Relaxed structures from a DFT study of Sc on Si's site in SiC (P63mc)

They can include metastable forms and reference structures, such as a clean host or a free molecule. Learned potentials proposed many of the starting structures, and made any amorphous part.

A periodic cell (C200ScSi199, net moment 1 μB), relaxed in DD-r2SCAN (15.1% exact exchange):
400
Lattice="15.3472 0 0 -7.6736 13.291 0 0 0 20.0951" pbc="T T T"
Si 6.139 0.002 0.018
Si 4.603 7.976 -0.002
Si 7.674 7.976 -0.002
Si -6.139 10.633 0
Si 3.069 10.633 0
Si 6.139 10.634 -0.001
C 3.055 0.006 1.867
C 6.139 0.005 1.947
C 9.223 0.006 1.867
C 12.281 0.002 1.88
C 15.343 0.002 1.88
C -1.535 2.659 1.881
C 1.531 2.66 1.88
C 4.585 2.675 1.857
C 7.692 2.675 1.857
C 10.746 2.66 1.88
C -3.069 5.316 1.882
C -0.001 5.316 1.882
C 3.064 5.321 1.878
C 6.139 5.319 1.881
C 9.213 5.321 1.878
C -4.604 7.972 1.879
C -1.535 7.972 1.881
C 1.534 7.972 1.879
C 4.603 7.975 1.883
C 7.674 7.975 1.883
C -6.139 10.633 1.885
C -3.071 10.619 1.867
C 0.001 10.619 1.867
C 3.069 10.633 1.885
C 6.139 10.633 1.883
Si 6.139 1.831 2.438
Si -0.003 1.772 2.51
Si 3.063 1.771 2.502
Si 9.214 1.771 2.502
Si 12.28 1.772 2.51
Si -1.535 4.43 2.511
Si 1.531 4.431 2.51
Si 4.596 4.444 2.501
Si 7.681 4.444 2.501
Si 10.746 4.431 2.51
Si -3.069 7.088 2.512
Si -0.001 7.088 2.512
Si 3.067 7.09 2.51
Si 6.139 7.093 2.511
Si 9.21 7.09 2.51
Si -4.606 9.74 2.515
Si -1.535 9.745 2.509
Si 1.536 9.74 2.515
Si 4.604 9.747 2.513
Si 7.673 9.747 2.513
Si -6.148 12.406 2.514
Si -3.119 12.377 2.51
Si 0.049 12.377 2.51
Si 3.078 12.406 2.514
Si 6.139 12.406 2.512
C 6.139 2.141 4.288
C -3.249 12.295 4.338
C 0.179 12.295 4.338
C -0.004 1.771 4.402
C 3.067 1.767 4.398
C 9.21 1.767 4.398
C 12.281 1.771 4.402
C -1.535 4.428 4.402
C 1.531 4.428 4.402
C 10.746 4.428 4.402
C 4.59 4.467 4.395
C 7.688 4.467 4.395
C -3.07 7.083 4.402
C 0 7.083 4.402
C 3.072 7.086 4.4
C 6.139 7.093 4.401
C 9.205 7.086 4.4
C -4.623 9.711 4.403
C -1.535 9.743 4.399
C 1.553 9.711 4.403
C 4.607 9.744 4.402
C 7.67 9.744 4.402
C -6.178 12.404 4.403
C 3.108 12.404 4.403
C 6.139 12.403 4.401
Sc 6.139 0.069 4.888
Si -1.535 2.659 5.025
Si 1.525 2.656 5.025
Si 4.542 2.715 5.048
Si 7.736 2.715 5.048
Si 10.752 2.656 5.025
Si -3.066 5.315 5.025
Si -0.004 5.315 5.025
Si 3.051 5.33 5.029
Si 6.139 5.331 5.026
Si 9.226 5.33 5.029
Si -1.535 7.973 5.023
Si 1.538 7.961 5.027
Si 4.603 7.976 5.024
Si 7.674 7.976 5.024
Si 10.739 7.961 5.027
Si -3.093 10.608 5.02
Si 0.023 10.608 5.02
Si 3.073 10.627 5.022
Si 6.139 10.632 5.023
Si 9.204 10.628 5.022
Si -4.638 13.267 5.023
Si 1.568 13.267 5.023
Si 4.618 13.289 5.027
Si 7.659 13.289 5.027
C 3.065 -0.001 6.91
C 9.212 -0.001 6.91
C 12.281 0 6.911
C 15.343 0 6.911
C -1.535 2.657 6.909
C 1.533 2.657 6.909
C 4.599 2.66 6.916
C 7.678 2.66 6.916
C 10.744 2.657 6.909
C -3.069 5.315 6.909
C -0.001 5.315 6.909
C 3.066 5.316 6.911
C 6.139 5.316 6.907
C 9.211 5.316 6.911
C -1.535 7.973 6.908
C 1.534 7.97 6.911
C 4.603 7.973 6.907
C 7.674 7.973 6.907
C 10.743 7.97 6.911
C -3.071 10.629 6.908
C 0.001 10.629 6.908
C 3.07 10.631 6.908
C 6.139 10.632 6.908
C 9.207 10.631 6.908
C 6.139 0.005 7.032
Si 1.533 0.882 7.539
Si 10.744 0.882 7.539
Si 13.812 0.885 7.541
Si -0.002 3.543 7.538
Si 3.062 3.546 7.546
Si 6.139 3.546 7.54
Si 9.215 3.546 7.546
Si 12.279 3.543 7.538
Si -1.535 6.203 7.537
Si 1.531 6.203 7.541
Si 4.602 6.203 7.538
Si 7.675 6.203 7.538
Si 10.746 6.203 7.541
Si -3.069 8.861 7.538
Si -0.001 8.861 7.538
Si 3.068 8.86 7.536
Si 6.139 8.86 7.536
Si 9.209 8.86 7.536
Si -4.602 11.517 7.537
Si -1.535 11.527 7.544
Si 1.533 11.517 7.537
Si 4.604 11.518 7.537
Si 7.674 11.518 7.537
Si 4.607 0.876 7.556
Si 7.67 0.876 7.556
C 1.532 0.886 9.43
C 4.59 0.893 9.447
C 7.687 0.893 9.447
C 10.746 0.886 9.43
C 13.812 0.886 9.43
C -0.001 3.544 9.428
C 3.067 3.546 9.432
C 6.139 3.542 9.429
C 9.211 3.546 9.432
C 12.278 3.544 9.428
C -1.535 6.201 9.427
C 1.534 6.202 9.43
C 4.604 6.201 9.427
C 7.673 6.201 9.427
C 10.743 6.202 9.43
C -3.07 8.858 9.429
C 0 8.858 9.429
C 3.069 8.86 9.427
C 6.139 8.86 9.426
C 9.208 8.86 9.427
C -4.604 11.519 9.429
C -1.535 11.505 9.441
C 1.534 11.519 9.429
C 4.604 11.518 9.427
C 7.673 11.518 9.427
Si 12.278 -0.001 10.049
Si 15.346 -0.001 10.049
Si -1.535 2.657 10.049
Si -3.069 5.316 10.049
Si -0.001 5.316 10.049
Si 6.139 5.315 10.049
Si -4.604 7.975 10.048
Si -1.535 7.974 10.048
Si 1.534 7.975 10.048
Si 4.604 7.975 10.047
Si 7.674 7.975 10.047
Si -6.138 10.633 10.048
Si 3.068 10.633 10.048
Si 6.139 10.632 10.047
Si -1.535 13.289 10.041
Si 3.066 0 10.055
Si 9.211 0 10.055
Si 1.533 2.657 10.05
Si 4.6 2.658 10.056
Si 7.677 2.658 10.056
Si 10.745 2.657 10.05
Si 3.068 5.317 10.05
Si 9.209 5.317 10.05
Si -3.069 10.63 10.052
Si -0.001 10.63 10.052
C -0.001 -0.001 11.933
C 6.139 0 11.932
C 12.278 -0.001 11.933
C -1.535 2.658 11.932
C 1.534 2.658 11.933
C 4.604 2.661 11.938
C 7.673 2.661 11.938
C 10.743 2.658 11.933
C -3.069 5.316 11.932
C 0 5.316 11.932
C 3.069 5.317 11.933
C 6.139 5.317 11.933
C 9.208 5.317 11.933
C -4.605 7.975 11.933
C -1.535 7.974 11.933
C 1.535 7.975 11.933
C 4.604 7.974 11.931
C 7.673 7.974 11.931
C -6.14 10.632 11.933
C -3.072 10.631 11.937
C 0.002 10.631 11.937
C 3.07 10.632 11.933
C 6.139 10.632 11.931
C -4.607 13.289 11.938
C 1.537 13.289 11.938
Si -0.001 1.771 12.56
Si 3.069 1.771 12.562
Si 6.139 1.771 12.561
Si 9.208 1.771 12.562
Si 12.278 1.771 12.56
Si -1.535 4.43 12.56
Si 1.534 4.43 12.56
Si 4.604 4.431 12.562
Si 7.673 4.431 12.562
Si 10.743 4.43 12.56
Si -3.07 7.089 12.56
Si 0 7.089 12.56
Si 3.069 7.089 12.56
Si 6.139 7.089 12.559
Si 9.208 7.089 12.56
Si -4.605 9.747 12.562
Si -1.535 9.747 12.561
Si 1.535 9.747 12.562
Si 4.604 9.747 12.56
Si 7.673 9.747 12.56
Si -6.14 12.404 12.563
Si -3.069 12.405 12.561
Si -0.001 12.405 12.561
Si 3.07 12.404 12.563
Si 6.139 12.404 12.56
C -0.001 1.772 14.449
C 12.278 1.772 14.449
C -1.535 4.43 14.449
C 1.534 4.431 14.449
C 10.743 4.431 14.449
C -3.07 7.089 14.449
C 0 7.089 14.449
C 3.07 7.089 14.449
C 6.139 7.089 14.45
C 9.208 7.089 14.449
C 6.139 12.404 14.45
C 3.069 1.772 14.451
C 6.139 1.772 14.452
C 9.208 1.772 14.451
C 4.604 4.431 14.452
C 7.673 4.431 14.452
C -4.605 9.747 14.452
C -1.535 9.747 14.452
C 1.535 9.747 14.452
C 4.604 9.747 14.45
C 7.673 9.747 14.45
C -6.14 12.405 14.452
C -3.07 12.405 14.452
C 0 12.405 14.452
C 3.07 12.405 14.452
Si -0.001 -0.001 15.07
Si 3.069 0 15.071
Si 6.139 0 15.071
Si 9.208 0 15.071
Si 12.278 -0.001 15.07
Si -1.535 2.658 15.069
Si 1.534 2.659 15.068
Si 4.604 2.658 15.07
Si 7.673 2.658 15.07
Si 10.744 2.659 15.068
Si -3.07 5.317 15.069
Si 0 5.317 15.069
Si 3.069 5.318 15.069
Si 6.139 5.318 15.07
Si 9.208 5.318 15.069
Si -4.605 7.975 15.07
Si -1.535 7.975 15.069
Si 1.535 7.975 15.07
Si 4.604 7.975 15.07
Si 7.673 7.975 15.07
Si -6.14 10.633 15.071
Si -3.069 10.633 15.072
Si -0.001 10.633 15.072
Si 3.07 10.633 15.071
Si 6.139 10.633 15.07
C -0.001 0 16.953
C 3.069 0.001 16.956
C 6.139 0.001 16.956
C 9.208 0.001 16.956
C 12.278 0 16.953
C -1.535 2.659 16.953
C 1.533 2.659 16.951
C 4.603 2.658 16.956
C 7.674 2.658 16.956
C 10.744 2.659 16.951
C -3.069 5.317 16.953
C -0.001 5.317 16.953
C 3.069 5.318 16.952
C 6.139 5.318 16.954
C 9.209 5.318 16.952
C -4.605 7.975 16.953
C -1.535 7.974 16.952
C 1.535 7.975 16.953
C 4.604 7.976 16.955
C 7.673 7.976 16.955
C -6.14 10.633 16.955
C -3.069 10.634 16.957
C -0.001 10.634 16.957
C 3.07 10.633 16.955
C 6.139 10.633 16.955
Si 1.533 0.887 17.579
Si 4.605 0.885 17.584
Si 7.672 0.885 17.584
Si 10.745 0.887 17.579
Si 13.812 0.887 17.581
Si -0.001 3.545 17.581
Si 3.066 3.546 17.576
Si 6.139 3.547 17.578
Si 9.211 3.546 17.576
Si 12.278 3.545 17.581
Si -1.535 6.203 17.581
Si 1.533 6.203 17.58
Si 4.603 6.204 17.581
Si 7.674 6.204 17.581
Si 10.744 6.203 17.58
Si -3.069 8.86 17.58
Si -0.001 8.86 17.58
Si 3.069 8.861 17.583
Si 6.139 8.861 17.583
Si 9.208 8.861 17.583
Si -4.605 11.519 17.582
Si -1.535 11.522 17.587
Si 1.535 11.519 17.582
Si 4.604 11.519 17.583
Si 7.673 11.519 17.583
C 1.531 0.889 19.467
C 4.605 0.886 19.479
C 7.672 0.886 19.479
C 10.746 0.889 19.467
C 13.812 0.887 19.47
C -0.002 3.546 19.471
C 3.062 3.548 19.464
C 6.139 3.547 19.467
C 9.215 3.548 19.464
C 12.279 3.546 19.471
C -1.535 6.202 19.471
C 1.532 6.203 19.47
C 4.603 6.204 19.472
C 7.674 6.204 19.472
C 10.745 6.203 19.47
C -3.069 8.858 19.467
C -0.001 8.858 19.467
C 3.069 8.861 19.473
C 6.139 8.861 19.473
C 9.209 8.861 19.473
C -4.605 11.519 19.471
C -1.535 11.524 19.483
C 1.535 11.519 19.471
C 4.604 11.519 19.473
C 7.673 11.519 19.473
Si -0.002 0.001 20.092
Si 3.062 0.002 20.087
Si 9.215 0.002 20.087
Si 12.279 0.001 20.092
Si -1.535 2.659 20.092
Si 1.531 2.659 20.09
Si 4.595 2.665 20.073
Si 7.682 2.665 20.073
Si 10.746 2.659 20.09
Si -3.069 5.317 20.092
Si -0.001 5.317 20.092
Si 3.066 5.319 20.088
Si 6.139 5.319 20.089
Si 9.212 5.319 20.088
Si -4.603 7.974 20.092
Si -1.535 7.973 20.092
Si 1.533 7.974 20.092
Si -3.071 10.627 20.088
Si 0.001 10.627 20.088

A periodic cell (C200ScSi199, charge -1), relaxed in DD-r2SCAN (15.1% exact exchange):
400
Lattice="15.3472 0 0 -7.6736 13.291 0 0 0 20.0951" pbc="T T T"
Si -0.001 0.002 -0.002
Si 6.138 0 0.029
Si 12.278 0.002 -0.002
Si -1.535 2.659 -0.001
Si -3.07 5.316 -0.001
Si -0.001 5.316 -0.001
Si 3.067 5.317 -0.002
Si 6.138 5.315 0.002
Si 9.21 5.316 -0.002
Si -4.604 7.974 -0.002
Si 1.533 7.974 -0.002
Si 4.603 7.975 0.001
Si 7.673 7.975 0.001
Si -6.138 10.634 0.002
Si 3.068 10.634 0.002
Si 6.138 10.634 0.001
C 3.053 0.006 1.863
C 6.138 0.001 1.932
C 9.223 0.006 1.863
C 12.281 0.002 1.879
C 15.343 0.002 1.879
C -1.535 2.659 1.882
C 1.531 2.66 1.88
C 4.591 2.669 1.863
C 7.686 2.669 1.863
C 10.745 2.66 1.88
C -3.069 5.316 1.882
C -0.001 5.316 1.882
C 3.065 5.319 1.879
C 6.138 5.317 1.885
C 9.211 5.319 1.879
C -1.535 7.972 1.88
C 1.535 7.971 1.879
C 4.603 7.975 1.884
C 7.673 7.975 1.884
C 10.742 7.971 1.879
C -6.14 10.633 1.885
C -3.073 10.617 1.863
C 0.002 10.617 1.863
C 3.069 10.633 1.885
C 6.138 10.634 1.884
Si -0.001 1.773 2.512
Si 3.07 1.772 2.507
Si 6.138 1.822 2.507
Si 9.207 1.772 2.507
Si 12.278 1.773 2.512
Si -1.535 4.431 2.512
Si 1.533 4.431 2.512
Si 4.598 4.434 2.515
Si 7.678 4.434 2.515
Si 10.743 4.431 2.512
Si -3.07 7.088 2.512
Si -0.001 7.088 2.512
Si 3.067 7.088 2.513
Si 6.138 7.089 2.514
Si 9.21 7.088 2.513
Si -4.605 9.741 2.515
Si -1.535 9.748 2.507
Si 1.535 9.741 2.515
Si 4.603 9.747 2.514
Si 7.673 9.747 2.514
Si -6.145 12.409 2.515
Si -3.113 12.381 2.507
Si 0.042 12.381 2.507
Si 3.075 12.408 2.515
Si 6.138 12.408 2.513
C 6.138 2.009 4.322
C -3.275 12.287 4.322
C 0.204 12.287 4.322
C -0.003 1.775 4.402
C 3.069 1.772 4.398
C 9.208 1.772 4.397
C 12.28 1.774 4.402
C -1.535 4.431 4.402
C 1.531 4.432 4.402
C 10.746 4.432 4.402
C 4.58 4.469 4.404
C 7.697 4.469 4.404
C -3.07 7.085 4.402
C -0.001 7.085 4.402
C 3.069 7.089 4.402
C 6.138 7.094 4.402
C 9.207 7.089 4.402
C -4.626 9.708 4.404
C -1.535 9.748 4.398
C 1.555 9.708 4.404
C 4.608 9.745 4.403
C 7.669 9.745 4.402
C -6.184 12.407 4.404
C 3.114 12.407 4.404
C 6.138 12.405 4.402
Sc 6.138 0 4.938
Si 12.292 0.001 5.025
Si 15.332 0.001 5.025
Si -1.535 2.66 5.023
Si 1.537 2.657 5.021
Si 4.602 2.696 5.012
Si 7.674 2.696 5.012
Si 10.74 2.657 5.021
Si -3.068 5.316 5.023
Si -0.002 5.316 5.023
Si 3.061 5.329 5.025
Si 6.138 5.321 5.02
Si 9.216 5.329 5.025
Si -1.535 7.978 5.021
Si 1.541 7.962 5.025
Si 4.603 7.975 5.022
Si 7.673 7.975 5.022
Si 10.736 7.962 5.025
Si -3.102 10.614 5.012
Si 0.031 10.614 5.012
Si 3.073 10.631 5.02
Si 6.138 10.634 5.022
Si 9.204 10.631 5.02
Si -4.638 13.274 5.012
Si 1.567 13.274 5.012
C 3.066 0.001 6.908
C 9.211 0.001 6.908
C 12.281 0.003 6.911
C 15.343 0.003 6.911
C -1.535 2.659 6.909
C 1.534 2.659 6.908
C 4.602 2.661 6.908
C 7.675 2.661 6.908
C 10.743 2.659 6.908
C -3.069 5.316 6.909
C -0.001 5.316 6.909
C 3.065 5.319 6.911
C 6.138 5.317 6.907
C 9.211 5.319 6.911
C -1.535 7.975 6.908
C 1.534 7.971 6.911
C 4.603 7.975 6.908
C 7.673 7.975 6.908
C 10.743 7.971 6.911
C -6.14 10.633 6.907
C -3.071 10.631 6.908
C 0.001 10.631 6.908
C 3.069 10.633 6.908
C 6.138 10.634 6.908
C 6.138 0 7.079
Si 1.536 0.885 7.535
Si 10.74 0.885 7.535
Si 13.812 0.887 7.539
Si 0.001 3.544 7.535
Si 3.072 3.544 7.535
Si 6.138 3.54 7.534
Si 9.205 3.543 7.535
Si 12.276 3.544 7.535
Si -1.535 6.204 7.535
Si 1.533 6.202 7.539
Si 4.603 6.202 7.534
Si 7.673 6.202 7.534
Si 10.743 6.202 7.539
Si -3.07 8.864 7.535
Si 0 8.864 7.535
Si 3.068 8.862 7.534
Si 6.138 8.861 7.534
Si 9.209 8.862 7.534
Si -4.601 11.522 7.534
Si 1.531 11.521 7.534
Si 4.603 11.52 7.534
Si 7.674 11.52 7.534
Si 4.609 0.883 7.556
Si 7.668 0.883 7.556
Si -1.535 11.525 7.556
C 1.531 0.887 9.429
C 10.746 0.887 9.429
C 13.812 0.887 9.43
C -0.001 3.545 9.427
C 3.067 3.547 9.429
C 6.138 3.543 9.43
C 9.21 3.547 9.429
C 12.278 3.545 9.427
C -1.535 6.202 9.427
C 1.534 6.202 9.43
C 4.603 6.203 9.427
C 7.673 6.203 9.427
C 10.743 6.202 9.43
C -3.071 8.858 9.429
C 0.001 8.858 9.429
C 3.069 8.861 9.427
C 6.138 8.861 9.426
C 9.208 8.861 9.427
C -4.603 11.52 9.43
C 1.533 11.52 9.43
C 4.603 11.519 9.427
C 7.673 11.52 9.427
C 4.586 0.896 9.452
C 7.69 0.896 9.452
C -1.535 11.5 9.452
Si -0.001 0.001 10.047
Si 6.138 0 10.035
Si 12.277 0.001 10.047
Si -1.535 2.659 10.047
Si 1.534 2.658 10.046
Si 10.742 2.658 10.046
Si -3.069 5.316 10.047
Si -0.001 5.317 10.047
Si 3.069 5.317 10.047
Si 6.138 5.314 10.046
Si 9.208 5.317 10.047
Si -4.604 7.975 10.047
Si -1.535 7.975 10.046
Si 1.534 7.975 10.047
Si 4.603 7.975 10.045
Si 7.673 7.975 10.045
Si -6.137 10.635 10.046
Si 3.067 10.634 10.046
Si 6.138 10.634 10.045
Si 3.066 0.003 10.054
Si 9.211 0.003 10.054
Si 4.6 2.66 10.054
Si 7.676 2.66 10.054
Si -3.07 10.63 10.054
Si -0.001 10.629 10.054
C -0.001 0 11.933
C 3.066 -0.001 11.939
C 6.138 0 11.932
C 12.277 0 11.933
C -1.535 2.659 11.932
C 1.534 2.659 11.932
C 4.603 2.662 11.939
C 7.673 2.662 11.939
C 10.742 2.658 11.932
C -3.07 5.317 11.932
C -0.001 5.317 11.932
C 3.069 5.317 11.933
C 6.138 5.318 11.933
C 9.207 5.317 11.933
C -4.605 7.975 11.933
C -1.535 7.975 11.932
C 1.535 7.975 11.933
C 4.604 7.975 11.931
C 7.673 7.975 11.931
C -6.14 10.633 11.933
C -3.073 10.631 11.939
C 0.003 10.631 11.939
C 3.07 10.633 11.933
C 6.138 10.633 11.931
C 1.537 13.29 11.939
Si 0 1.772 12.559
Si 3.069 1.772 12.561
Si 6.138 1.771 12.56
Si 9.207 1.772 12.561
Si 12.277 1.772 12.559
Si -1.535 4.431 12.559
Si 1.535 4.431 12.559
Si 4.604 4.432 12.562
Si 7.672 4.432 12.562
Si 10.742 4.431 12.559
Si -3.07 7.089 12.559
Si 0 7.089 12.559
Si 3.069 7.089 12.559
Si 6.138 7.089 12.559
Si 9.207 7.089 12.559
Si -4.606 9.747 12.562
Si -1.535 9.748 12.561
Si 1.535 9.747 12.562
Si 4.604 9.747 12.559
Si 7.673 9.747 12.559
Si -6.14 12.405 12.562
Si -3.069 12.406 12.56
Si -0.001 12.406 12.56
Si 3.069 12.404 12.562
Si 6.138 12.405 12.559
C -0.001 1.772 14.449
C 12.277 1.772 14.449
C -1.535 4.431 14.449
C 1.534 4.431 14.449
C 10.742 4.431 14.449
C -3.07 7.089 14.449
C 0 7.089 14.449
C 3.07 7.089 14.449
C 6.138 7.089 14.45
C 9.207 7.089 14.449
C 4.604 9.747 14.45
C 7.672 9.747 14.45
C 6.138 12.405 14.449
C 3.069 1.773 14.451
C 6.138 1.772 14.452
C 9.208 1.773 14.451
C 4.604 4.432 14.452
C 7.673 4.432 14.452
C -4.606 9.747 14.452
C -1.535 9.747 14.451
C 1.535 9.747 14.452
C -6.14 12.405 14.452
C -3.07 12.406 14.452
C -0.001 12.406 14.452
C 3.07 12.405 14.452
Si -0.001 0 15.07
Si 3.069 0 15.072
Si 6.138 0 15.072
Si 9.207 0 15.072
Si 12.278 0 15.07
Si -1.535 2.658 15.069
Si 1.534 2.659 15.069
Si 4.604 2.658 15.072
Si 7.673 2.658 15.072
Si 10.743 2.659 15.069
Si -3.07 5.317 15.069
Si 0 5.317 15.069
Si 3.069 5.318 15.07
Si 6.138 5.318 15.072
Si 9.207 5.317 15.07
Si -4.605 7.975 15.07
Si -1.535 7.975 15.069
Si 1.535 7.975 15.07
Si 4.604 7.975 15.071
Si 7.673 7.975 15.071
Si -6.14 10.633 15.072
Si -3.07 10.634 15.072
Si -0.001 10.634 15.072
Si 3.07 10.633 15.072
Si 6.138 10.633 15.071
C -0.002 0 16.953
C 3.069 0.001 16.955
C 6.138 0 16.955
C 9.207 0.001 16.955
C 12.278 0 16.953
C -1.535 2.659 16.952
C 1.533 2.659 16.951
C 4.603 2.658 16.955
C 7.673 2.658 16.955
C 10.744 2.659 16.951
C -3.07 5.317 16.952
C -0.001 5.317 16.952
C 3.069 5.318 16.953
C 6.138 5.318 16.955
C 9.208 5.318 16.953
C -4.605 7.974 16.953
C -1.535 7.973 16.951
C 1.535 7.974 16.953
C 4.604 7.975 16.955
C 7.673 7.975 16.955
C -6.14 10.633 16.955
C -3.069 10.633 16.955
C -0.001 10.633 16.955
C 3.07 10.633 16.955
C 6.138 10.633 16.955
Si 1.533 0.888 17.58
Si 4.606 0.885 17.588
Si 7.671 0.885 17.588
Si 10.744 0.888 17.58
Si 13.812 0.887 17.582
Si -0.001 3.545 17.582
Si 3.067 3.545 17.58
Si 6.138 3.545 17.584
Si 9.209 3.545 17.58
Si 12.278 3.545 17.582
Si -1.535 6.202 17.582
Si 1.534 6.203 17.582
Si 4.603 6.203 17.584
Si 7.673 6.203 17.584
Si 10.743 6.203 17.582
Si -3.07 8.859 17.58
Si -0.001 8.859 17.58
Si 3.069 8.861 17.584
Si 6.138 8.861 17.585
Si 9.208 8.861 17.584
Si -4.605 11.519 17.584
Si -1.535 11.522 17.588
Si 1.535 11.519 17.584
Si 4.603 11.519 17.584
Si 7.673 11.519 17.584
C 1.53 0.889 19.465
C 4.605 0.885 19.478
C 7.671 0.885 19.478
C 10.747 0.889 19.465
C 13.812 0.887 19.47
C -0.002 3.545 19.47
C 3.065 3.547 19.465
C 6.138 3.546 19.47
C 9.212 3.547 19.465
C 12.278 3.545 19.47
C -1.535 6.201 19.47
C 1.533 6.202 19.47
C 4.603 6.203 19.473
C 7.673 6.203 19.473
C 10.743 6.202 19.47
C -3.07 8.856 19.465
C -0.001 8.856 19.465
C 3.069 8.861 19.473
C 6.138 8.861 19.474
C 9.208 8.861 19.473
C -4.606 11.519 19.47
C -1.535 11.522 19.478
C 1.535 11.519 19.47
C 4.604 11.52 19.473
C 7.673 11.52 19.473
Si 3.063 0.003 20.089
Si 9.213 0.003 20.089
Si 1.533 2.659 20.093
Si 4.598 2.662 20.089
Si 7.678 2.662 20.089
Si 10.744 2.659 20.093
Si -1.535 7.973 20.093
Si -3.07 10.627 20.089
Si 0 10.627 20.089
